Relaxed structures: amorphous SiO2/HfO2 with an oxide layer of 75% Tm and 25% Pa

Each slab has the added oxide between SiO2 below and HfO2 above. Learned potentials melted, quenched and relaxed it. DFT then relaxed only its middle, for up to 12 steps.

A slab (Hf24O110Pa2Si24Tm6), relaxed in r2SCAN:
166
Lattice="10.5 0 0 0 10.5 0 0 0 29" pbc="T T F"
O 8.124 0.929 5.098
O 7.974 6.078 5.242
O 9.106 3.44 5.299
O 7.489 8.835 5.315
O 5.513 0.102 5.411
O 0.269 1.223 5.37
Si 9.298 1.867 5.736
Si 7.098 10.354 5.76
O 2.879 0.58 5.91
O 4.642 2.486 6.003
Si 8.251 4.642 6.021
O 5.643 7.14 6.035
Si 7.268 7.373 5.996
O 6.774 4.021 6.22
O 1.047 9.253 6.175
Si 1.318 0.357 6.291
Si 4.408 0.924 6.295
O 4.247 4.987 6.257
O 2.831 7.26 6.354
Si 5.257 3.793 6.689
Si 4.265 6.544 6.677
Si 1.547 7.996 7.081
O 7.22 0.104 7.372
O 9.171 1.807 7.356
O 9.016 5.047 7.41
O 0.276 7.023 7.364
O 8.074 7.434 7.429
O 1.049 0.831 7.828
O 4.71 0.629 7.885
Si 9.333 6.546 7.984
O 5.75 8.758 8.188
O 5.366 3.629 8.302
O 4.401 6.579 8.3
Si 6.03 10.327 8.425
Si 10.263 1.562 8.509
O 2.059 8.61 8.489
O 2.837 3.448 8.862
Si 4.795 7.904 9.23
O 0.332 2.805 9.391
O 9.812 0.338 9.535
Si 4.37 3.587 9.535
O 9.262 6.22 9.538
Si 2.431 9.742 9.675
O 2.461 0.911 9.768
O 6.506 0.391 9.864
Si 1.987 2.472 9.891
O 3.912 9.135 9.902
O 4.878 2.321 10.375
O 7.61 2.865 10.388
Tm 9.198 4.304 10.374
O 4.544 4.808 10.555
O 5.3 7.232 10.613
Si 6.407 1.804 10.728
O 1.326 9.468 10.802
Si 10.274 9.96 10.868
O 9.553 8.513 11.096
O 2.011 3.096 11.335
Si 4.595 6.08 11.531
O 10.381 5.566 11.751
O 10.084 0.581 12.017
Si 9.771 7.14 12.025
O 6.255 1.578 12.333
O 3.174 6.196 12.254
O 8.186 6.749 12.319
Tm 1.761 4.626 12.708
O 5.694 5.973 12.778
Si 6.881 7.045 13.188
O 6.334 8.576 13.214
O 0.065 2.984 13.345
O 0.132 7.569 13.293
Si 10.384 1.286 13.444
O 7.458 3.791 13.418
O 3.968 3.884 13.631
Hf 5.732 2.841 13.75
O 4.325 10.217 14.091
O 1.14 0.647 14.152
O 8.995 1.257 14.294
Si 5.266 8.984 14.408
Hf 9 3.635 14.506
O 4.448 7.59 14.698
O 2.053 5.505 14.839
O 7.132 6.708 14.764
Pa 4.14 5.552 15.012
Tm 0.769 7.285 15.227
Tm 2.74 0.226 15.33
O 5.777 4.355 15.428
O 9.35 5.511 15.386
O 5.943 1.826 15.46
Si 8.354 6.749 15.81
O 9.284 8.106 15.824
O 6.12 9.297 15.803
Tm 7.645 0.651 15.895
O 2.135 8.734 15.933
O 2.942 2.268 16.14
O 8.421 2.794 16.13
Hf 5.927 3.196 17.165
O 7.789 6.895 17.34
O 4.122 4.733 17.415
O 0.643 7.189 17.574
O 4.126 7.391 17.561
O 3.971 9.962 17.641
O 0.56 1.932 17.657
O 0.573 4.543 17.749
O 7.751 9.64 17.72
Pa 2.359 3.22 17.803
Hf 5.677 8.713 17.783
O 0.524 9.72 17.84
O 7.111 1.639 17.875
O 7.372 4.372 17.888
Tm 9.301 3.242 18.039
Hf 9.442 8.41 17.989
Hf 2.314 8.486 17.953
O 4.556 2.265 18.378
Hf 4.191 5.946 19.181
O 5.968 7.219 19.213
Hf 7.731 0.446 19.33
Hf 3.957 0.628 19.322
Hf 0.541 0.657 19.252
Hf 7.526 5.808 19.259
Hf 0.597 5.878 19.25
O 2.379 7.013 19.406
O 9.329 7.041 19.422
O 9.284 1.707 19.521
O 2.278 1.756 19.487
O 5.793 10.002 19.586
O 2.408 4.527 19.665
O 9.337 9.693 19.744
O 2.349 9.75 19.698
O 9.314 4.586 19.766
O 5.749 4.704 19.803
O 0.572 0.462 21.397
O 4.072 0.469 21.393
O 7.572 0.469 21.396
O 0.576 5.712 21.401
O 4.072 5.72 21.398
O 7.571 5.721 21.401
O 0.574 3.186 21.591
O 4.073 3.194 21.594
O 7.576 3.195 21.589
O 0.572 8.436 21.582
O 4.073 8.443 21.596
O 7.572 8.443 21.594
Hf 2.323 4.307 21.883
Hf 5.824 4.311 21.879
Hf 9.326 4.309 21.882
Hf 2.321 9.556 21.875
Hf 5.822 9.559 21.881
Hf 9.323 9.558 21.876
Hf 0.572 1.718 22.982
Hf 4.072 1.721 22.979
Hf 7.573 1.725 22.978
Hf 0.573 6.973 22.98
Hf 4.072 6.971 22.985
Hf 7.572 6.974 22.985
O 2.321 0.426 23.347
O 9.321 0.428 23.349
O 5.82 0.431 23.35
O 2.321 2.868 23.412
O 5.825 2.871 23.404
O 9.323 2.87 23.409
O 2.325 5.679 23.355
O 5.821 5.68 23.353
O 9.323 5.681 23.354
O 2.317 8.121 23.406
O 5.823 8.122 23.413
O 9.326 8.123 23.405

A slab (Hf24O110Pa2Si24Tm6), relaxed in r2SCAN:
166
Lattice="10.5 0 0 0 10.5 0 0 0 29" pbc="T T F"
O 7.371 4.934 5.098
O 4.651 5.591 5.071
O 1.428 1.684 5.346
O 9.384 2.866 5.34
O 2.756 3.813 5.307
O 6.246 7.569 5.285
O 9.777 0.232 5.61
Si 6.162 5.963 5.588
O 4.251 1.66 5.772
Si 10.389 1.69 5.914
Si 8.045 3.649 5.927
Si 3.29 5.213 5.889
O 2.093 6.323 5.901
O 6.211 10.37 5.911
Si 2.782 2.344 5.995
O 6.855 2.518 5.95
O 8.3 8.687 6.059
O 0.492 8.458 6.248
Si 6.706 8.83 6.231
Si 5.757 1.38 6.386
Si 9.676 9.382 6.494
Si 1.117 7.121 6.94
O 6.214 5.723 7.193
O 8.59 4.231 7.367
O 3.717 4.89 7.419
O 10.267 6.33 7.426
O 10.495 1.789 7.546
O 2.528 2.356 7.613
O 6.161 8.542 7.728
O 5.701 1.542 7.998
O 9.468 9.701 8.065
O 0.676 4.146 8.23
Si 9.78 4.975 8.192
Si 5.046 5.304 8.225
O 2.06 7.514 8.211
Si 1.121 2.605 8.387
O 4.719 6.668 9.018
O 5.596 4.04 9.074
Si 5.597 8.038 9.152
Si 5.861 2.442 9.314
O 9.127 5.336 9.65
Si 9.792 9.458 9.618
O 7.405 2.264 9.825
Si 1.703 7.832 9.778
O 0.899 9.265 9.838
O 4.742 9.259 9.826
O 1.316 2.289 9.942
O 9.197 8.02 10.066
O 0.818 6.59 10.311
O 6.676 7.58 10.277
O 9.16 0.22 10.407
O 4.854 1.928 10.458
Si 9.735 6.579 10.585
O 2.899 7.878 10.841
Si 8.091 1.316 10.976
Si 4.008 8.966 11.265
Si 1.663 2.971 11.387
O 3.173 3.559 11.476
Si 4.601 2.813 11.819
O 6.991 0.587 11.896
O 8.817 2.386 11.941
Si 6.581 7.689 11.9
O 0.53 3.848 12.031
Tm 7.837 4.404 11.958
O 9.262 6.168 12.039
O 3.243 10.143 12.037
O 5.875 3.689 12.136
O 5.134 8.365 12.267
O 1.61 1.63 12.432
O 7.817 8.617 12.427
O 6.791 6.298 12.695
Si 2.894 0.836 13.058
O 4.212 1.808 13.086
Tm 10.274 2.543 13.564
Hf 7.699 10.32 13.593
Tm 8.537 7.08 13.91
O 8.757 4.143 13.982
O 10.372 8.155 14.063
O 9.505 0.43 14.23
O 2.569 0.492 14.595
O 7.291 8.727 14.839
O 1.32 3.396 14.942
O 2.412 8.456 14.958
O 6.519 0.643 15.088
Pa 0.662 9.23 15.454
Si 8.375 4.287 15.56
Tm 4.417 0.732 15.825
O 6.87 3.781 15.808
O 8.395 5.92 15.793
O 3.615 5.433 16.252
O 4.038 2.799 16.366
O 9.399 3.337 16.439
O 9.03 8.575 16.539
Hf 7.131 9.82 16.526
Tm 3.465 7.57 16.556
O 5.125 9.155 16.552
Pa 2.026 3.573 16.713
Hf 5.278 4.437 16.714
O 1.284 7.767 17.101
O 0.84 1.43 17.361
O 6.14 6.212 17.505
O 3.106 10.276 17.527
Hf 8.11 7.088 17.553
O 8.509 0.391 17.788
O 5.69 0.82 17.777
Hf 9.525 2.092 18.055
O 1.627 5.205 18.139
O 9.18 5.618 18.199
O 6.963 8.8 18.448
Hf 4.815 9.669 18.647
O 5.16 4.127 18.682
O 4.217 7.721 18.721
O 2.529 2.748 18.816
Hf 1.896 0.517 18.984
O 7.832 3.006 19.023
Hf 0.791 7.391 18.987
O 9.431 8.082 19.093
O 10.421 3.309 19.439
Hf 5.219 6.069 19.416
O 1.553 9.098 19.412
Tm 5.815 2.154 19.469
Hf 8.598 9.885 19.567
O 10.265 0.574 19.82
Hf 8.821 4.596 19.778
Hf 1.758 4.247 19.878
O 3.77 0.475 19.966
O 7.093 5.768 20.141
O 6.965 0.416 20.185
O 3.419 5.501 20.197
O 0.184 5.725 20.243
O 1.785 2.056 21.789
O 5.279 2.055 21.783
O 8.788 2.058 21.781
O 1.785 7.305 21.785
O 5.283 7.306 21.785
O 8.786 7.309 21.783
O 1.783 4.783 21.979
O 5.28 4.784 21.974
O 8.782 4.786 21.976
O 1.786 10.032 21.977
O 5.282 10.034 21.981
O 8.785 10.038 21.977
Hf 0.036 0.654 22.27
Hf 3.533 0.652 22.274
Hf 7.033 0.651 22.268
Hf 0.032 5.903 22.269
Hf 3.532 5.904 22.27
Hf 7.032 5.903 22.268
Hf 1.783 3.319 23.371
Hf 5.281 3.317 23.364
Hf 8.783 3.317 23.364
Hf 1.783 8.568 23.368
Hf 5.283 8.567 23.369
Hf 8.784 8.57 23.365
O 0.033 2.028 23.74
O 3.534 2.029 23.743
O 7.034 2.028 23.734
O 0.034 7.28 23.737
O 3.533 7.278 23.741
O 7.035 7.278 23.737
O 0.03 4.469 23.794
O 3.533 4.47 23.796
O 7.03 4.467 23.79
O 0.034 9.721 23.795
O 3.532 9.719 23.801
O 7.033 9.719 23.794

A slab (Hf24O110Pa2Si24Tm6), relaxed in r2SCAN:
166
Lattice="10.5 0 0 0 10.5 0 0 0 29" pbc="T T F"
O 0.847 8.879 5.065
O 0.932 1.259 5.281
O 0.265 6.257 5.392
O 2.784 7.264 5.408
Si 1.23 7.497 5.836
Si 0.783 10.255 5.917
O 1.045 3.868 5.986
O 5.348 8.243 6.018
O 8.918 4.305 6.054
O 4.71 5.647 6.145
Si 10.377 4.962 6.299
Si 4.135 7.156 6.265
Si 1.398 2.364 6.41
O 9.794 10.191 6.513
O 8.168 1.87 6.636
O 2.973 2.084 6.712
O 4.761 0.127 6.802
O 6.418 3.913 6.833
O 2.071 10.156 6.935
Si 7.937 3.423 7.009
O 7.31 9.97 7.018
Si 5.804 9.42 7.086
Si 8.584 0.428 7.26
Si 3.33 0.616 7.341
Si 5.347 4.935 7.461
O 1.03 7.616 7.465
O 0.608 2.029 7.791
O 3.703 7.353 7.823
O 10.328 5.417 7.861
O 4.253 4.157 8.37
O 5.888 6.121 8.483
O 8.192 3.64 8.583
Si 0.256 6.779 8.63
O 5.713 8.797 8.59
O 9.165 0.664 8.782
O 3.46 0.611 8.949
Si 4.938 7.411 8.88
O 9.449 7.539 9.278
Si 0.998 2.073 9.384
Si 8.768 2.277 9.477
O 2.289 2.99 9.555
Si 3.748 3.668 9.796
O 1.355 6.403 9.769
O 1.272 0.647 10.125
O 10.202 2.751 10.056
O 4.494 7.203 10.363
Si 2.842 0.368 10.46
O 4.931 2.877 10.464
O 7.85 2.205 10.848
O 3.32 4.859 10.832
Si 8.808 7.939 10.77
Si 2.044 5.79 11.092
O 3.139 9.356 11.113
O 7.234 7.488 11.175
O 8.925 9.448 11.212
Si 3.779 7.939 11.557
O 9.72 6.933 11.684
O 3.312 1.185 11.76
O 0.953 4.973 11.965
O 8.887 4.42 12.085
O 2.594 6.987 12.053
Si 8.275 2.937 12.28
Si 9.998 5.53 12.343
Tm 5.037 2.514 12.479
O 4.977 8.216 12.639
Tm 7.84 -0.001 12.728
O 5.801 0.556 12.702
Si 6.563 7.521 12.688
O 9.197 1.859 13.022
O 6.962 3.249 13.196
O 6.489 6.04 13.322
Tm 3.981 10.384 13.426
O 7.413 8.512 13.633
O 9.936 5.868 13.953
O 1.2 8.117 14.114
O 3.898 1.9 14.237
O 1.209 0.76 14.71
Si 0.62 6.73 14.718
O 8.07 0.232 14.821
Pa 7.521 4.945 14.906
O 1.845 5.694 14.953
Tm 9.655 1.559 15.153
O 8.741 3.542 15.616
O 4.429 7.211 15.569
Hf 1.41 9.407 15.621
O 3.276 10.182 15.583
Hf 2.665 1.752 15.764
O 0.981 3.277 15.806
Tm 8.225 8.873 15.796
O 7.385 6.792 15.95
O 10.343 7.261 16.032
Si 1.972 4.553 16.085
O 3.361 3.735 16.247
O 10.105 10.097 16.195
O 6.07 4.522 16.392
Pa 5.378 6.987 17.143
O 6.641 9.107 17.361
O 1.45 5.262 17.482
O 1.263 1.417 17.619
O 3.827 1.581 17.617
O 1.342 8.795 17.653
O 9.143 1.593 17.809
O 6.318 1.676 17.76
Hf 5.048 3.4 17.8
Tm 10.404 3.4 17.925
O 9.264 5.29 17.898
O 4.102 8.731 17.939
O 9.175 8.629 17.972
O 4.208 5.289 18.071
Hf 10.424 6.961 18.093
Hf 5.209 10.468 18.13
Hf 10.423 10.428 18.249
O 6.726 6.869 18.965
O 6.639 3.713 19.111
Hf 2.503 1.676 19.33
Hf 7.73 1.765 19.261
O 1.453 3.451 19.39
Hf 2.687 5.233 19.36
Hf 7.932 5.209 19.406
O 1.389 6.91 19.44
Hf 2.653 8.649 19.351
Hf 7.72 8.698 19.351
O 6.591 10.418 19.599
O 3.955 3.318 19.698
O 1.384 10.406 19.676
O 3.924 0.017 19.774
O 9.084 3.414 19.795
O 9.08 10.449 19.808
O 3.826 6.982 19.907
O 9.148 6.979 19.852
O 2.729 1.704 21.463
O 7.976 1.702 21.46
O 2.724 5.196 21.465
O 7.974 5.196 21.467
O 2.728 8.695 21.467
O 7.976 8.693 21.465
O 0.002 1.698 21.66
O 5.253 1.697 21.655
O 0 5.197 21.669
O 5.251 5.196 21.663
O 0.002 8.695 21.663
O 5.252 8.696 21.66
Hf 4.136 3.446 21.948
Hf 4.137 6.944 21.949
Hf 4.14 10.447 21.949
Hf 9.39 10.447 21.947
Hf 9.387 3.447 21.952
Hf 9.387 6.946 21.955
Hf 1.474 1.697 23.047
Hf 6.724 1.697 23.044
Hf 6.722 8.695 23.048
Hf 1.473 5.195 23.052
Hf 6.722 5.195 23.05
Hf 1.473 8.695 23.05
O 2.765 3.446 23.422
O 8.016 3.445 23.424
O 2.764 6.946 23.42
O 8.014 6.946 23.425
O 2.767 10.449 23.419
O 8.016 10.449 23.414
O 0.324 3.445 23.479
O 5.574 3.445 23.473
O 0.324 6.949 23.483
O 5.574 6.947 23.476
O 0.327 10.447 23.473
O 5.577 10.448 23.473
